Relaxed surfaces of LaY3SbTe3PtRh3 (R3m)

Miller indices refer to the conventional cell with roughly a = 9.3 Å, c = 11.4 Å. A slab's termination, or an adsorbate's site, needn't be the most stable one. Unless it was free, the lattice is the bulk crystal's, which may come from another functional.

A (01-12) slab (3 La, 3 Pt, 9 Rh, 3 Sb, 9 Te and 9 Y atoms), relaxed in r2SCAN+rVV10 with the first 12 atoms held:
36
Lattice="6.5698 0 0 0 9.2921 0 0 0 27.3283" pbc="T T F"
Y 3.284 2.332 12.489
Te 6.533 2.358 12.481
Rh 1.654 4.646 12.465
Te 6.533 6.934 12.481
Y 3.284 6.96 12.489
Pt 1.71 0 12.595
Y 6.556 0 14.821
Rh 4.902 2.298 14.813
Te 3.296 4.646 14.769
La 6.564 4.646 14.815
Rh 4.902 6.994 14.813
Sb 3.314 0 14.863
Te 0.017 2.367 7.702
Te 0.017 6.925 7.702
Y 3.356 2.333 7.934
Y 3.356 6.959 7.934
Pt 1.768 4.646 8.044
Rh 1.778 0 8.107
La 0.098 0 10.083
Te 3.42 0 10.147
Y 6.56 4.646 10.146
Rh 4.85 2.363 10.199
Sb 3.347 4.646 10.231
Rh 4.85 6.929 10.199
Rh 1.55 0 17.112
Te 0.001 2.246 17.129
Te 0.001 7.046 17.129
Y 3.282 2.305 17.156
Pt 1.643 4.646 17.232
Y 3.282 6.987 17.156
Rh 4.957 2.33 19.179
Rh 4.957 6.962 19.179
Y 6.515 4.646 19.404
Te 3.209 0 19.46
La 6.48 0 19.593
Sb 3.261 4.646 19.598

A (11-20) slab (3 La, 3 Pt, 9 Rh, 3 Sb, 9 Te and 9 Y atoms), relaxed in r2SCAN+rVV10:
36
Lattice="6.5698 0 0 -0.0029 9.2901 0 0 0 29.5601" pbc="T T F"
Te 0.245 2.263 7.668
Rh 4.916 0.452 8.119
Y 3.362 2.329 8.074
La 6.504 4.638 9.938
Sb 3.254 9.208 10.092
Y 6.542 0.062 10.169
Rh 1.635 2.322 10.234
Te 3.249 4.613 10.199
Pt 1.637 7.037 10.365
Y 3.291 2.265 12.449
Te 6.515 2.329 12.402
Rh 4.956 4.609 12.455
Y 3.273 6.908 12.509
Te 6.482 6.879 12.479
Rh 4.902 9.242 12.472
Pt 1.71 2.374 14.78
Sb 3.325 4.629 14.78
Y 6.566 4.602 14.78
Rh 1.633 6.887 14.78
Te 3.261 9.206 14.78
La 6.538 9.255 14.78
Y 3.291 2.265 17.112
Rh 4.956 4.609 17.106
Y 3.273 6.908 17.052
Te 6.482 6.879 17.081
Rh 4.902 9.242 17.088
Te 6.515 2.329 17.158
Pt 1.637 7.037 19.195
Rh 1.635 2.322 19.326
Y 6.542 0.062 19.391
Te 3.249 4.613 19.361
Sb 3.254 9.208 19.468
La 6.504 4.638 19.622
Rh 4.916 0.452 21.441
Y 3.362 2.329 21.486
Te 0.245 2.263 21.892

A (01-12) slab (3 La, 3 Pt, 9 Rh, 3 Sb, 9 Te and 9 Y atoms), relaxed in r2SCAN+rVV10 with the first 12 atoms held:
36
Lattice="6.5698 0 0 0 9.2921 0 0 0 27.4005" pbc="T T F"
Te 3.298 0 12.465
La 6.565 0 12.51
Rh 4.904 2.348 12.508
Y 6.557 4.646 12.517
Rh 4.904 6.944 12.508
Sb 3.315 4.646 12.559
Y 3.284 2.332 14.83
Te 6.533 2.358 14.822
Rh 1.654 4.646 14.806
Te 6.533 6.934 14.822
Y 3.284 6.96 14.83
Pt 1.71 0 14.935
La 6.453 4.646 7.706
Sb 3.308 0 7.807
Te 3.199 4.646 7.821
Y 0.015 0 7.941
Rh 4.986 2.346 8.133
Rh 4.986 6.946 8.133
Rh 1.571 0 10.198
Te 0.022 2.329 10.185
Y 3.304 2.318 10.172
Pt 1.629 4.646 10.248
Te 0.022 6.964 10.185
Y 3.304 6.974 10.172
Rh 4.842 2.322 17.119
Te 3.364 4.646 17.095
Rh 4.842 6.97 17.119
Y 0.017 0 17.205
Sb 3.37 0 17.163
La 0.041 4.646 17.23
Rh 1.734 0 19.234
Y 3.324 2.26 19.397
Pt 1.807 4.646 19.363
Y 3.324 7.032 19.397
Te 6.561 2.245 19.602
Te 6.561 7.047 19.602

A (10-11) slab (4 La, 4 Pt, 12 Rh, 4 Sb, 12 Te and 12 Y atoms), relaxed in r2SCAN+rVV10 with the first 20 atoms held:
48
Lattice="6.5698 0 0 0.0029 13.1395 0 0 0 28.7795" pbc="T T F"
Y 3.286 0.012 12.771
Te 6.534 0.036 12.784
Sb 3.316 3.254 12.801
Y 6.559 3.284 12.771
Y 3.287 6.582 12.771
Te 6.535 6.606 12.784
Sb 3.318 9.824 12.801
Y 6.56 9.854 12.771
Rh 1.655 1.666 14.39
Rh 4.905 4.915 14.39
Rh 1.657 8.235 14.39
Rh 4.907 11.485 14.39
Te 3.298 0.036 16.019
Y 3.286 3.285 16.043
Te 6.534 3.272 16.019
Te 3.299 6.606 16.019
Te 6.535 9.842 16.019
Y 3.287 9.854 16.043
La 6.565 0.004 16.051
La 6.567 6.574 16.051
Rh 4.945 4.952 8.41
Rh 4.947 11.522 8.41
La 6.551 6.567 9.357
La 6.552 13.137 9.357
Te 3.231 0.074 9.47
Te 0.021 3.206 9.47
Te 3.233 6.644 9.47
Te 0.023 9.775 9.47
Y 3.264 3.232 9.595
Y 3.266 9.801 9.595
Rh 4.909 1.662 11.179
Pt 1.689 4.879 11.22
Rh 4.91 8.232 11.179
Pt 1.691 11.449 11.22
Rh 4.905 1.672 17.649
Rh 4.906 8.242 17.649
Pt 1.718 4.866 17.727
Pt 1.72 11.436 17.727
Y 3.308 0.015 19.32
Y 6.556 3.285 19.313
Y 3.31 6.585 19.32
Y 6.557 9.854 19.313
Sb 3.356 3.311 19.386
Te 6.487 6.545 19.416
Sb 3.358 9.881 19.386
Te 6.488 13.115 19.416
Rh 1.636 1.645 20.452
Rh 1.637 8.214 20.452

A (21-31) slab (4 La, 4 Pt, 12 Rh, 4 Sb, 12 Te and 12 Y atoms), relaxed in r2SCAN+rVV10 with the first 18 atoms held:
48
Lattice="6.5698 0 0 -0.0043 14.6892 0 0 0 28.0862" pbc="T T F"
Rh 1.657 0.706 12.187
Rh 4.904 8.067 12.218
Te 3.299 2.892 12.915
La 6.567 2.935 12.93
Y 3.284 10.274 12.937
Te 6.533 10.259 12.959
Rh 4.902 12.489 13.64
Pt 1.711 5.236 13.697
Y 6.557 7.348 14.401
Sb 3.315 7.388 14.414
Y 3.283 14.687 14.389
Te 6.531 14.687 14.363
Rh 1.654 9.519 15.125
Rh 4.905 2.191 15.157
Y 3.286 4.398 15.876
Te 6.534 4.383 15.898
Te 3.296 11.705 15.854
La 6.564 11.748 15.868
Pt 1.725 2.699 8.217
Sb 3.334 4.742 8.42
Y 6.466 4.558 8.638
Rh 1.504 6.705 9.562
Rh 4.904 14.165 9.612
La 6.564 8.837 9.832
Te 6.565 1.476 9.883
Te 3.307 8.842 9.992
Y 3.331 1.504 10.051
Rh 4.965 3.752 10.784
Pt 1.673 11.02 10.934
Y 3.246 5.921 11.448
Sb 3.243 13.225 11.408
Te 6.46 5.951 11.495
Y 6.525 13.27 11.454
Rh 4.956 6.584 16.614
Pt 1.758 14.024 16.614
Y 6.548 1.432 17.344
Sb 3.283 1.5 17.274
Y 3.244 8.78 17.293
Te 6.534 8.786 17.392
Rh 4.879 11.089 17.826
Rh 1.658 3.636 17.99
Te 3.276 5.85 18.785
Y 3.301 13.253 18.76
La 6.557 5.862 18.859
Te 6.555 13.178 18.991
Rh 4.823 0.781 19.294
Y 3.332 2.907 20.023
Te 0.054 2.859 20.27

A (11-23) slab (4 La, 4 Pt, 12 Rh, 4 Sb, 12 Te and 12 Y atoms), relaxed in r2SCAN+rVV10 with the first 17 atoms held:
48
Lattice="6.5698 0 0 0.0014 14.6917 0 0 0 27.2843" pbc="T T F"
Rh 4.905 5.168 12.136
Rh 1.657 12.498 12.104
Te 6.535 14.664 12.843
Sb 3.316 7.332 12.91
Y 6.559 7.345 12.87
Y 3.287 14.686 12.859
Rh 4.905 9.528 13.589
Pt 1.711 2.173 13.696
Y 3.286 4.419 14.333
Te 6.534 4.446 14.334
Te 3.299 11.77 14.29
La 6.567 11.755 14.333
Rh 1.655 6.622 15.042
Rh 4.905 13.983 15.073
Y 6.557 1.469 15.808
Y 3.286 8.809 15.796
Te 6.534 8.787 15.781
Te 0.167 1.993 7.888
Pt 1.641 14.537 8.252
Te 3.171 8.873 8.422
La 6.437 8.972 8.426
Y 3.587 1.615 8.573
Rh 1.838 3.716 9.404
Rh 5.024 10.883 9.399
Te 0.029 5.957 9.833
Sb 3.365 13.216 9.8
Y 3.385 5.972 9.956
Y 0.015 13.263 9.984
Rh 4.809 0.707 10.816
Pt 1.659 8.098 10.754
La 0.104 2.915 11.244
Te 3.42 3.03 11.388
Te 0.034 10.313 11.432
Y 3.317 10.29 11.417
Sb 3.36 1.428 15.789
Rh 4.864 3.663 16.465
Pt 1.658 10.982 16.614
Te 3.281 5.859 17.229
Y 3.3 13.192 17.277
Te 0.014 13.315 17.369
La 0.012 5.909 17.46
Rh 1.691 0.866 17.744
Rh 4.917 8.068 17.728
Y 3.181 2.982 18.487
Te 6.437 2.84 18.744
Y 6.488 10.253 18.68
Sb 3.194 10.13 18.881
Rh 4.914 12.15 19.069
